Relaxed structures: P63/mmc Ti(0001) on Pnma Ca2Sn(100)

13 cells of Ti(0001) on 2 of Ca2Sn(100), with [2-750] along [010]; the film is strained by +4.2% and −4.6% in the plane and −0.5% along its normal. The learned potential PET-MAD placed the film on the substrate, for up to three pairs of terminations. DFT then relaxed up to 6 Å on each side of the interface, with the rest of the substrate held and the rest of the film rigid, and the same atoms of each slab alone.

The interface (Ca48Sn24Ti65), relaxed in r2SCAN+rVV10:
137
Lattice="-10.081 0 0 -5.0405 -9.5314 0 0 0 48" pbc="T T F"
Ca -8.821 -1.74 7.441
Ca -3.781 -1.74 7.441
Ca -8.823 -5.535 7.925
Ca -3.782 -5.535 7.925
Sn -11.34 -3.583 8.573
Sn -6.299 -3.583 8.573
Sn -13.862 -8.424 8.989
Sn -8.821 -8.424 8.989
Ca -6.3 -0.524 9.68
Ca -1.259 -0.524 9.68
Ca -11.336 -6.502 10.566
Ca -6.295 -6.502 10.566
Ca -8.816 -2.994 11.029
Ca -3.776 -2.994 11.029
Ca -13.862 -8.845 12.127
Ca -8.821 -8.845 12.127
Sn -8.821 -5.807 12.838
Sn -3.78 -5.807 12.838
Sn -6.301 -1.042 12.831
Sn -1.26 -1.042 12.831
Ca -11.341 -4.089 13.569
Ca -6.301 -4.089 13.569
Ca -11.341 -7.78 14.632
Ca -6.301 -7.78 14.632
Ca -8.821 -1.751 14.99
Ca -3.78 -1.751 14.99
Ca -8.821 -5.442 16.053
Ca -3.78 -5.442 16.053
Sn -13.861 -8.49 16.791
Sn -8.821 -8.49 16.791
Sn -11.341 -3.724 16.785
Sn -6.301 -3.724 16.785
Ca -6.301 -0.676 17.523
Ca -1.26 -0.676 17.523
Ca -11.341 -6.517 18.586
Ca -6.301 -6.517 18.586
Ca -8.821 -3.015 18.944
Ca -3.78 -3.015 18.944
Ca -13.861 -8.855 20.007
Ca -8.821 -8.855 20.007
Sn -8.821 -5.807 20.745
Sn -3.78 -5.807 20.745
Sn -6.301 -1.042 20.738
Sn -1.26 -1.042 20.738
Ca -11.341 -4.089 21.477
Ca -6.301 -4.089 21.477
Ca -11.341 -7.78 22.54
Ca -6.301 -7.78 22.54
Ca -8.821 -1.751 22.897
Ca -3.78 -1.751 22.897
Ca -8.821 -5.442 23.96
Ca -3.78 -5.442 23.96
Sn -13.861 -8.49 24.699
Sn -8.821 -8.49 24.699
Sn -11.341 -3.724 24.692
Sn -6.301 -3.724 24.692
Ca -6.291 -0.676 25.555
Ca -1.254 -0.678 25.588
Ca -11.336 -6.607 26.184
Ca -6.308 -6.637 26.179
Ca -8.799 -2.952 26.753
Ca -3.814 -3.04 26.764
Ca -13.8 -8.846 27.985
Ca -8.791 -9.168 28.126
Sn -8.832 -5.957 28.162
Sn -3.745 -5.713 28.542
Ca -6.428 -4.167 28.837
Ca -11.258 -4.051 28.835
Sn -6.412 -1.158 28.823
Sn -1.031 -1.022 28.847
Ca -11.216 -7.415 29.485
Ca -6.313 -7.372 29.451
Ti -9.052 -5.285 31.291
Ti -4.356 -3.783 31.345
Ti -2.498 -1.362 31.35
Ti -3.735 -6.778 31.444
Ti -12.869 -9.495 31.458
Ti -9.986 -2.453 31.472
Ti -5.179 -0.888 31.472
Ti -5.406 -9.12 31.65
Ti -8.437 -8.126 31.641
Ti -7.173 -3.025 31.623
Ti -11.784 -4.583 31.789
Ti -6.355 -5.798 31.927
Ti -11.068 -7.397 32.151
Ti -2.813 -3.038 33.697
Ti -5.475 -2.515 33.729
Ti -8.282 -1.635 33.679
Ti -13.926 -8.292 33.809
Ti -6.604 -7.715 33.805
Ti -4.598 -5.242 33.809
Ti -10.099 -3.923 33.817
Ti -0.858 -1.088 33.801
Ti -3.564 -0.221 33.799
Ti -11.294 -9.244 33.919
Ti -9.227 -6.749 33.893
Ti -7.492 -4.538 33.906
Ti -12.152 -6.052 34.02
Ti -5.593 -8.938 36.14
Ti -8.307 -8.205 36.14
Ti -11.021 -7.472 36.14
Ti -3.654 -6.738 36.14
Ti -6.369 -6.005 36.14
Ti -9.083 -5.272 36.14
Ti -11.797 -4.539 36.14
Ti -4.43 -3.806 36.14
Ti -7.144 -3.072 36.14
Ti -9.858 -2.339 36.14
Ti -2.491 -1.606 36.14
Ti -5.205 -0.873 36.14
Ti -7.92 -0.14 36.14
Ti -11.321 -9.012 38.483
Ti -14.035 -8.279 38.483
Ti -6.668 -7.546 38.483
Ti -9.382 -6.812 38.483
Ti -12.096 -6.079 38.483
Ti -4.729 -5.346 38.483
Ti -7.444 -4.613 38.483
Ti -10.158 -3.88 38.483
Ti -2.791 -3.147 38.483
Ti -5.505 -2.413 38.483
Ti -8.219 -1.68 38.483
Ti -0.852 -0.947 38.483
Ti -3.566 -0.214 38.483
Ti -5.581 -8.892 40.65
Ti -8.295 -8.158 40.65
Ti -11.009 -7.425 40.65
Ti -3.642 -6.692 40.65
Ti -6.356 -5.959 40.65
Ti -9.071 -5.226 40.65
Ti -11.785 -4.492 40.65
Ti -4.418 -3.759 40.65
Ti -7.132 -3.026 40.65
Ti -9.846 -2.293 40.65
Ti -2.479 -1.56 40.65
Ti -5.193 -0.827 40.65
Ti -7.907 -0.093 40.65

The strained slab of P63/mmc Ti(0001) alone (Ti65), relaxed in r2SCAN+rVV10:
65
Lattice="-10.081 0 0 -5.0405 -9.5314 0 0 0 22.4" pbc="T T F"
Ti -5.499 -8.89 6.695
Ti -8.213 -8.154 6.694
Ti -10.926 -7.424 6.698
Ti -3.561 -6.686 6.694
Ti -6.275 -5.953 6.698
Ti -8.987 -5.224 6.695
Ti -11.702 -4.487 6.693
Ti -4.334 -3.759 6.695
Ti -7.048 -3.022 6.689
Ti -9.762 -2.291 6.698
Ti -2.395 -1.558 6.694
Ti -5.11 -0.824 6.697
Ti -7.822 -0.092 6.694
Ti -13.92 -8.275 8.847
Ti -6.554 -7.543 8.849
Ti -11.982 -6.074 8.848
Ti -7.331 -4.603 8.849
Ti -2.677 -3.141 8.85
Ti -5.392 -2.413 8.849
Ti -8.102 -1.677 8.849
Ti -3.451 -0.21 8.849
Ti -11.207 -9.009 8.851
Ti -9.267 -6.808 8.851
Ti -4.615 -5.343 8.851
Ti -10.046 -3.878 8.85
Ti -0.738 -0.943 8.85
Ti -5.504 -8.939 11.203
Ti -8.218 -8.206 11.203
Ti -10.932 -7.473 11.203
Ti -3.565 -6.739 11.203
Ti -6.28 -6.006 11.203
Ti -8.994 -5.273 11.203
Ti -11.708 -4.54 11.203
Ti -4.341 -3.807 11.203
Ti -7.055 -3.074 11.203
Ti -9.769 -2.34 11.203
Ti -2.402 -1.607 11.203
Ti -5.116 -0.874 11.203
Ti -7.83 -0.141 11.203
Ti -11.232 -9.013 13.546
Ti -13.946 -8.28 13.546
Ti -6.579 -7.547 13.546
Ti -9.293 -6.814 13.546
Ti -12.007 -6.08 13.546
Ti -4.64 -5.347 13.546
Ti -7.355 -4.614 13.546
Ti -10.069 -3.881 13.546
Ti -2.702 -3.148 13.546
Ti -5.416 -2.414 13.546
Ti -8.13 -1.681 13.546
Ti -0.763 -0.948 13.546
Ti -3.477 -0.215 13.546
Ti -5.492 -8.893 15.713
Ti -8.206 -8.159 15.713
Ti -10.92 -7.426 15.713
Ti -3.553 -6.693 15.713
Ti -6.267 -5.96 15.713
Ti -8.982 -5.227 15.713
Ti -11.696 -4.494 15.713
Ti -4.329 -3.76 15.713
Ti -7.043 -3.027 15.713
Ti -9.757 -2.294 15.713
Ti -2.39 -1.561 15.713
Ti -5.104 -0.828 15.713
Ti -7.818 -0.095 15.713
